Relaxed structures from a DFT study of interstitial Co at the Lomer edge dislocation in Ge (Fd-3m)

They can include metastable forms and reference structures, such as a clean host or a free molecule. Learned potentials proposed many of the starting structures, and made any amorphous part.

The defect in the dipole's cell (CoGe560, charge +1, net moment 2 μB), relaxed in r2SCAN:
561
Lattice="19.962 -20.1924 -2.0262 19.9653 20.1924 1.9898 0 0 16.0607" pbc="T T T"
Ge 20.049 -18.035 -0.017
Ge 22.153 -16.591 -0.02
Ge 18.174 -16.545 -0.016
Ge 20.484 -12.272 -0.017
Ge 24.494 -12.275 -0.023
Ge 16.583 -12.211 -0.014
Ge 12.655 -12.088 -0.012
Ge 26.566 -10.856 -0.024
Ge 10.643 -10.764 -0.01
Ge 14.658 -10.765 -0.013
Ge 18.555 -10.794 -0.015
Ge 22.494 -10.824 -0.019
Ge 8.647 -6.774 -0.008
Ge 12.64 -6.773 -0.011
Ge 16.514 -6.61 -0.013
Ge 20.386 -6.494 -0.018
Ge 24.411 -6.463 -0.03
Ge 28.56 -6.333 -0.008
Ge 32.675 -6.317 -0.037
Ge 10.643 -5.475 -0.009
Ge 6.784 -5.266 -0.008
Ge 14.503 -5.265 -0.011
Ge 18.348 -5.057 -0.016
Ge 22.325 -5.034 -0.017
Ge 26.377 -4.951 -0.017
Ge 34.827 -4.955 -0.029
Ge 30.625 -4.769 -0.018
Ge 9.398 -1.312 -0.009
Ge 11.889 -1.312 -0.01
Ge 5.638 -0.823 -0.004
Ge 15.647 -0.821 -0.015
Ge 1.609 -0.746 -0.001
Ge 19.677 -0.744 -0.015
Ge 23.71 -0.676 -0.007
Ge 37.5 -0.69 -0.033
Ge 27.827 -0.561 -0.013
Ge 33.406 -0.538 -0.02
Ge 19.686 -19.443 1.99
Ge 22.332 -15.158 1.988
Ge 18.354 -15.13 1.992
Ge 20.392 -13.698 1.99
Ge 24.423 -13.741 1.985
Ge 16.515 -13.582 1.994
Ge 10.643 -9.428 1.998
Ge 14.658 -9.426 1.995
Ge 18.553 -9.4 1.992
Ge 22.492 -9.368 1.985
Ge 26.556 -9.351 1.983
Ge 30.618 -9.339 1.979
Ge 8.631 -8.104 2
Ge 12.654 -8.103 1.996
Ge 16.582 -7.98 1.994
Ge 20.481 -7.92 1.99
Ge 24.494 -7.919 1.987
Ge 28.578 -7.847 2.02
Ge 10.643 -4.174 1.998
Ge 6.871 -3.905 2
Ge 14.417 -3.905 1.996
Ge 18.165 -3.641 1.991
Ge 22.146 -3.599 1.99
Ge 26.27 -3.48 1.992
Ge 34.958 -3.494 1.979
Ge 30.606 -3.22 1.988
Ge 8.872 -2.599 1.998
Ge 12.415 -2.6 1.998
Ge 5.194 -2.22 2.003
Ge 16.092 -2.218 1.993
Ge 20.04 -2.153 1.991
Ge 24.059 -2.109 1.988
Ge 37.155 -2.109 1.973
Ge 28.24 -1.964 1.994
Ge 32.991 -1.966 1.977
Ge 8.274 1.97 2.002
Ge 13.014 1.971 1.995
Ge 4.106 2.112 2.006
Ge 17.183 2.114 1.992
Ge 21.2 2.163 1.991
Ge 25.157 2.223 1.986
Ge 36.068 2.228 1.978
Ge 28.835 2.596 1.978
Ge 32.382 2.601 1.98
Ge 10.643 3.238 1.999
Ge 6.303 3.494 2.002
Ge 14.983 3.496 1.995
Ge 19.095 3.606 1.992
Ge 23.081 3.643 1.987
Ge 26.835 3.906 1.982
Ge 34.384 3.907 1.978
Ge 30.607 4.172 1.978
Ge 8.62 7.823 1.999
Ge 12.676 7.824 1.997
Ge 16.757 7.92 1.995
Ge 20.769 7.921 1.989
Ge 24.669 7.981 1.984
Ge 28.597 8.104 1.982
Ge 10.646 9.328 2
Ge 14.687 9.342 1.998
Ge 18.757 9.37 1.993
Ge 22.697 9.4 1.986
Ge 26.593 9.426 1.983
Ge 24.739 13.583 1.984
Ge 16.836 13.737 1.995
Ge 20.864 13.7 1.99
Ge 22.902 15.134 1.987
Ge 18.925 15.16 1.991
Ge 20.047 -18.036 3.998
Ge 22.152 -16.592 3.994
Ge 18.171 -16.548 3.998
Ge 20.486 -12.269 3.997
Ge 24.495 -12.273 3.992
Ge 16.582 -12.212 4.001
Ge 12.654 -12.089 4.004
Ge 26.566 -10.853 3.994
Ge 10.643 -10.763 4.005
Ge 14.658 -10.766 4.002
Ge 18.555 -10.794 4
Ge 22.496 -10.82 3.994
Ge 8.647 -6.774 4.007
Ge 12.639 -6.773 4.004
Ge 16.513 -6.61 4.002
Ge 20.387 -6.492 3.997
Ge 24.419 -6.45 3.993
Ge 28.557 -6.292 3.999
Ge 32.666 -6.304 3.987
Ge 10.642 -5.475 4.006
Ge 6.784 -5.266 4.008
Ge 14.503 -5.266 4.003
Ge 18.348 -5.057 3.999
Ge 22.326 -5.034 3.996
Ge 26.39 -4.955 3.993
Ge 34.824 -4.956 3.985
Ge 30.615 -4.77 3.989
Ge 9.398 -1.312 4.006
Ge 11.889 -1.312 4.005
Ge 5.637 -0.823 4.012
Ge 15.649 -0.821 4
Ge 1.607 -0.747 4.013
Ge 19.68 -0.745 3.999
Ge 23.721 -0.689 3.996
Ge 37.496 -0.691 3.981
Ge 27.827 -0.546 3.998
Ge 33.394 -0.549 3.986
Ge 7.865 0.554 4.009
Ge 13.421 0.555 4.002
Ge 3.762 0.694 4.013
Ge 17.524 0.696 3.998
Ge 21.562 0.751 3.995
Ge 25.597 0.825 3.994
Ge 35.623 0.827 3.981
Ge 29.365 1.315 3.989
Ge 31.857 1.313 3.987
Ge 10.646 4.774 4.006
Ge 6.434 4.957 4.01
Ge 14.856 4.958 4.003
Ge 18.919 5.038 3.999
Ge 22.901 5.06 3.995
Ge 26.748 5.267 3.99
Ge 34.469 5.267 3.986
Ge 30.608 5.474 3.986
Ge 8.593 6.306 4.008
Ge 12.696 6.306 4.006
Ge 16.827 6.454 4.003
Ge 20.861 6.494 3.997
Ge 24.736 6.611 3.991
Ge 28.612 6.774 3.989
Ge 32.605 6.774 3.985
Ge 14.69 10.849 4.003
Ge 18.76 10.822 4
Ge 22.698 10.794 3.993
Ge 26.594 10.765 3.991
Ge 24.67 12.213 3.992
Ge 16.759 12.272 4.003
Ge 20.769 12.273 3.997
Ge 12.676 12.368 4.007
Ge 19.106 16.593 3.999
Ge 23.087 16.551 3.996
Ge 21.211 18.038 3.996
Ge 19.686 -19.443 6.005
Ge 22.332 -15.158 6.002
Ge 18.355 -15.129 6.005
Ge 20.393 -13.697 6.003
Ge 24.422 -13.74 5.999
Ge 16.515 -13.582 6.009
Ge 10.643 -9.428 6.013
Ge 14.658 -9.426 6.009
Ge 18.554 -9.399 6.007
Ge 22.494 -9.368 6.001
Ge 26.565 -9.343 5.997
Ge 30.611 -9.333 5.995
Ge 8.631 -8.104 6.015
Ge 12.654 -8.103 6.011
Ge 16.582 -7.98 6.009
Ge 20.482 -7.92 6.004
Ge 24.496 -7.92 5.999
Ge 28.581 -7.83 5.995
Ge 10.643 -4.174 6.013
Ge 6.871 -3.905 6.015
Ge 14.417 -3.905 6.011
Ge 18.166 -3.64 6.005
Ge 22.147 -3.598 6.002
Ge 26.261 -3.486 5.998
Ge 34.956 -3.492 5.992
Ge 30.615 -3.228 5.995
Ge 8.872 -2.599 6.013
Ge 12.415 -2.6 6.013
Ge 5.194 -2.22 6.019
Ge 16.092 -2.218 6.008
Ge 20.041 -2.154 6.005
Ge 24.061 -2.108 6.002
Ge 37.153 -2.11 5.988
Ge 28.237 -1.969 5.999
Ge 32.986 -1.966 5.992
Ge 8.274 1.97 6.017
Ge 13.014 1.971 6.01
Ge 4.105 2.111 6.021
Ge 17.183 2.114 6.006
Ge 21.204 2.158 6.003
Ge 25.155 2.223 6
Ge 36.063 2.223 5.99
Ge 28.837 2.604 5.995
Ge 32.382 2.601 5.995
Ge 10.643 3.238 6.014
Ge 6.303 3.495 6.017
Ge 14.984 3.495 6.01
Ge 19.097 3.603 6.006
Ge 23.081 3.644 6.003
Ge 26.834 3.907 5.997
Ge 34.384 3.906 5.993
Ge 30.61 4.176 5.995
Ge 8.62 7.825 6.015
Ge 12.674 7.827 6.012
Ge 16.755 7.923 6.009
Ge 20.769 7.921 6.004
Ge 24.669 7.981 5.999
Ge 28.597 8.104 5.997
Ge 10.645 9.333 6.016
Ge 14.685 9.346 6.011
Ge 18.757 9.37 6.008
Ge 22.697 9.4 6.001
Ge 26.593 9.426 5.999
Ge 24.739 13.583 5.999
Ge 16.835 13.739 6.01
Ge 20.864 13.7 6.005
Ge 22.902 15.134 6.003
Ge 18.924 15.159 6.006
Ge 20.049 -18.035 8.012
Ge 22.153 -16.591 8.009
Ge 18.175 -16.545 8.011
Ge 20.486 -12.27 8.012
Ge 24.495 -12.273 8.006
Ge 16.583 -12.211 8.016
Ge 12.655 -12.088 8.019
Ge 26.566 -10.853 8.001
Ge 10.643 -10.764 8.021
Ge 14.658 -10.765 8.017
Ge 18.555 -10.793 8.014
Ge 22.495 -10.821 8.008
Ge 8.647 -6.774 8.023
Ge 12.64 -6.773 8.019
Ge 16.514 -6.61 8.016
Ge 20.387 -6.492 8.01
Ge 24.419 -6.451 8.005
Ge 28.557 -6.292 7.992
Ge 32.666 -6.304 8
Ge 10.642 -5.475 8.021
Ge 6.784 -5.266 8.023
Ge 14.503 -5.266 8.018
Ge 18.348 -5.057 8.013
Ge 22.326 -5.034 8.008
Ge 26.39 -4.955 8.003
Ge 34.824 -4.956 7.998
Ge 30.615 -4.769 8.002
Ge 9.398 -1.312 8.021
Ge 11.889 -1.312 8.02
Ge 5.637 -0.823 8.026
Ge 15.649 -0.821 8.015
Ge 1.607 -0.747 8.028
Ge 19.681 -0.745 8.012
Ge 23.721 -0.689 8.008
Ge 37.496 -0.691 7.995
Ge 27.827 -0.546 7.999
Ge 33.393 -0.55 7.998
Ge 7.865 0.554 8.024
Ge 13.421 0.555 8.017
Ge 3.762 0.694 8.028
Ge 17.524 0.696 8.013
Ge 21.563 0.751 8.01
Ge 25.598 0.825 8.008
Ge 35.623 0.827 7.998
Ge 29.365 1.315 8.002
Ge 31.857 1.313 8.002
Ge 10.646 4.775 8.021
Ge 6.434 4.957 8.024
Ge 14.856 4.958 8.017
Ge 18.919 5.039 8.012
Ge 22.901 5.06 8.01
Ge 26.748 5.267 8.005
Ge 34.47 5.267 8.001
Ge 30.609 5.474 8.004
Ge 8.593 6.306 8.022
Ge 12.695 6.307 8.019
Ge 16.826 6.456 8.016
Ge 20.861 6.494 8.012
Ge 24.736 6.611 8.007
Ge 28.612 6.774 8.005
Ge 32.605 6.774 8.002
Ge 18.76 10.822 8.015
Ge 22.698 10.794 8.009
Ge 26.594 10.766 8.006
Ge 14.688 10.85 8.019
Ge 24.67 12.213 8.007
Ge 16.758 12.273 8.017
Ge 20.768 12.273 8.012
Ge 12.674 12.367 8.02
Ge 19.106 16.593 8.014
Ge 23.086 16.551 8.011
Ge 21.21 18.038 8.011
Ge 19.689 -19.442 10.02
Ge 22.332 -15.158 10.017
Ge 18.355 -15.13 10.02
Ge 20.393 -13.698 10.018
Ge 24.423 -13.741 10.013
Ge 16.516 -13.581 10.024
Ge 10.644 -9.428 10.028
Ge 14.658 -9.426 10.025
Ge 18.554 -9.4 10.022
Ge 22.492 -9.369 10.016
Ge 26.556 -9.351 10.012
Ge 30.618 -9.34 10.01
Ge 8.631 -8.104 10.03
Ge 12.654 -8.103 10.026
Ge 16.582 -7.98 10.024
Ge 20.481 -7.92 10.018
Ge 24.494 -7.919 10.011
Ge 28.578 -7.848 9.97
Ge 10.643 -4.174 10.028
Ge 6.871 -3.905 10.03
Ge 14.417 -3.905 10.026
Ge 18.165 -3.641 10.02
Ge 22.146 -3.599 10.014
Ge 26.27 -3.479 10.004
Ge 34.958 -3.494 10.005
Ge 30.605 -3.221 10.004
Ge 8.872 -2.599 10.028
Ge 12.415 -2.6 10.028
Ge 5.194 -2.22 10.034
Ge 16.092 -2.218 10.023
Ge 20.04 -2.153 10.02
Ge 24.058 -2.108 10.015
Ge 37.155 -2.108 10.003
Ge 28.24 -1.964 10.003
Ge 32.99 -1.966 10.006
Ge 8.274 1.97 10.032
Ge 13.014 1.971 10.025
Ge 4.106 2.112 10.036
Ge 17.183 2.114 10.02
Ge 21.2 2.163 10.014
Ge 25.158 2.223 10.014
Ge 36.068 2.229 10.001
Ge 28.835 2.597 10.012
Ge 32.382 2.6 10.01
Ge 10.643 3.239 10.028
Ge 6.303 3.495 10.031
Ge 14.983 3.496 10.024
Ge 19.095 3.606 10.02
Ge 23.081 3.643 10.018
Ge 26.835 3.906 10.013
Ge 34.384 3.907 10.009
Ge 30.607 4.173 10.012
Ge 8.62 7.825 10.029
Ge 12.674 7.826 10.027
Ge 16.755 7.922 10.024
Ge 20.769 7.921 10.019
Ge 24.669 7.981 10.015
Ge 28.597 8.104 10.012
Ge 10.645 9.332 10.025
Ge 14.685 9.345 10.025
Ge 18.757 9.37 10.022
Ge 22.697 9.4 10.016
Ge 26.593 9.426 10.014
Ge 24.739 13.583 10.014
Ge 16.835 13.739 10.024
Ge 20.864 13.7 10.02
Ge 22.902 15.134 10.017
Ge 18.924 15.159 10.021
Ge 20.049 -18.035 12.028
Ge 22.153 -16.591 12.024
Ge 18.175 -16.545 12.028
Ge 20.484 -12.272 12.026
Ge 24.495 -12.275 12.022
Ge 16.583 -12.211 12.032
Ge 12.655 -12.088 12.034
Ge 26.567 -10.855 12.019
Ge 10.643 -10.763 12.036
Ge 14.658 -10.765 12.032
Ge 18.555 -10.794 12.03
Ge 22.494 -10.824 12.021
Ge 8.647 -6.774 12.038
Ge 12.64 -6.773 12.034
Ge 16.514 -6.61 12.032
Ge 20.386 -6.495 12.025
Ge 24.411 -6.463 12.029
Ge 28.559 -6.335 11.999
Ge 32.674 -6.318 12.024
Ge 10.642 -5.475 12.036
Ge 6.784 -5.266 12.038
Ge 14.503 -5.265 12.033
Ge 18.349 -5.057 12.028
Ge 22.325 -5.034 12.021
Ge 26.377 -4.952 12.012
Ge 34.827 -4.955 12.012
Ge 30.624 -4.77 12.009
Ge 9.398 -1.312 12.036
Ge 11.889 -1.312 12.035
Ge 5.638 -0.823 12.041
Ge 15.648 -0.82 12.03
Ge 1.609 -0.746 12.043
Ge 19.677 -0.744 12.026
Ge 23.709 -0.676 12.011
Ge 37.501 -0.69 12.009
Ge 27.827 -0.561 12.01
Ge 33.408 -0.538 12.003
Ge 7.865 0.555 12.039
Ge 13.42 0.556 12.032
Ge 3.764 0.694 12.043
Ge 17.521 0.698 12.028
Ge 21.552 0.759 12.022
Ge 25.598 0.825 12.024
Ge 35.634 0.836 12.009
Ge 29.364 1.307 12.022
Ge 31.858 1.314 12.018
Ge 10.646 4.774 12.036
Ge 6.435 4.957 12.039
Ge 14.856 4.958 12.032
Ge 18.919 5.038 12.028
Ge 22.9 5.06 12.025
Ge 26.748 5.267 12.02
Ge 34.47 5.268 12.015
Ge 30.609 5.475 12.018
Ge 8.593 6.306 12.036
Ge 12.696 6.306 12.033
Ge 16.827 6.455 12.031
Ge 20.861 6.495 12.027
Ge 24.736 6.611 12.022
Ge 28.612 6.774 12.02
Ge 32.605 6.774 12.016
Ge 14.69 10.849 12.034
Ge 18.76 10.822 12.03
Ge 22.698 10.794 12.024
Ge 26.594 10.766 12.021
Ge 24.67 12.213 12.022
Ge 16.758 12.272 12.03
Ge 20.769 12.273 12.026
Ge 12.675 12.368 12.032
Ge 19.107 16.593 12.029
Ge 23.087 16.551 12.025
Ge 21.211 18.038 12.026
Ge 19.689 -19.442 14.036
Ge 22.332 -15.158 14.033
Ge 18.354 -15.13 14.037
Ge 20.393 -13.698 14.034
Ge 24.422 -13.741 14.029
Ge 16.516 -13.581 14.04
Ge 10.644 -9.428 14.043
Ge 14.658 -9.426 14.04
Ge 18.553 -9.4 14.038
Ge 22.485 -9.377 14.031
Ge 26.549 -9.354 14.028
Ge 30.632 -9.346 14.025
Ge 8.631 -8.104 14.045
Ge 12.654 -8.103 14.042
Ge 16.582 -7.98 14.039
Ge 20.48 -7.92 14.035
Ge 24.486 -7.929 14.029
Ge 28.584 -7.862 14.026
Co 28.486 -4.796 14.025
Ge 10.644 -4.175 14.044
Ge 6.872 -3.905 14.045
Ge 14.416 -3.905 14.042
Ge 18.162 -3.641 14.036
Ge 22.133 -3.608 14.032
Ge 26.212 -3.476 14.028
Ge 34.977 -3.498 14.022
Ge 30.632 -3.22 14.026
Ge 8.873 -2.598 14.044
Ge 12.415 -2.6 14.043
Ge 5.196 -2.219 14.049
Ge 16.09 -2.216 14.038
Ge 20.035 -2.149 14.035
Ge 24.006 -2.073 14.032
Ge 37.165 -2.105 14.018
Ge 28.251 -1.97 14.029
Ge 33.044 -1.938 14.021
Ge 8.274 1.97 14.047
Ge 13.014 1.971 14.04
Ge 17.182 2.114 14.036
Ge 21.2 2.163 14.033
Ge 25.156 2.222 14.031
Ge 36.067 2.228 14.02
Ge 28.836 2.599 14.026
Ge 32.383 2.601 14.025
Ge 10.643 3.238 14.043
Ge 6.303 3.495 14.047
Ge 14.983 3.496 14.04
Ge 19.095 3.606 14.036
Ge 23.08 3.644 14.033
Ge 26.834 3.906 14.027
Ge 34.385 3.908 14.024
Ge 30.609 4.173 14.025
Ge 8.62 7.822 14.045
Ge 12.676 7.824 14.042
Ge 16.757 7.92 14.039
Ge 20.769 7.921 14.034
Ge 24.669 7.981 14.03
Ge 28.597 8.104 14.027
Ge 10.646 9.328 14.041
Ge 14.687 9.342 14.039
Ge 18.757 9.37 14.037
Ge 22.697 9.4 14.031
Ge 26.593 9.426 14.029
Ge 24.739 13.583 14.029
Ge 16.836 13.737 14.038
Ge 20.864 13.7 14.035
Ge 22.902 15.134 14.032
Ge 18.925 15.159 14.036
Ge 4.106 2.112 14.051
Ge 13.42 0.556 16.048
Ge 17.521 0.697 16.044
Ge 21.553 0.759 16.044
Ge 25.598 0.825 16.038
Ge 35.633 0.835 16.03
Ge 29.364 1.307 16.03
Ge 31.858 1.314 16.032
Ge 14.856 4.957 16.048
Ge 18.919 5.038 16.044
Ge 22.9 5.06 16.04
Ge 26.748 5.267 16.035
Ge 34.47 5.268 16.031
Ge 30.609 5.475 16.033
Ge 12.696 6.306 16.05
Ge 16.827 6.455 16.047
Ge 20.861 6.495 16.043
Ge 24.736 6.611 16.037
Ge 28.612 6.774 16.035
Ge 32.605 6.774 16.031
Ge 14.698 10.841 16.049
Ge 18.762 10.821 16.045
Ge 22.698 10.794 16.039
Ge 26.594 10.766 16.037
Ge 24.67 12.213 16.037
Ge 16.761 12.272 16.047
Ge 20.769 12.273 16.042
Ge 19.113 16.592 16.044
Ge 23.089 16.551 16.041
Ge 21.214 18.039 16.041
Ge 7.865 0.555 16.055
Ge 3.764 0.694 16.059
Ge 10.646 4.773 16.051
Ge 6.434 4.956 16.055
Ge 8.593 6.304 16.052
Ge 12.686 12.357 16.05
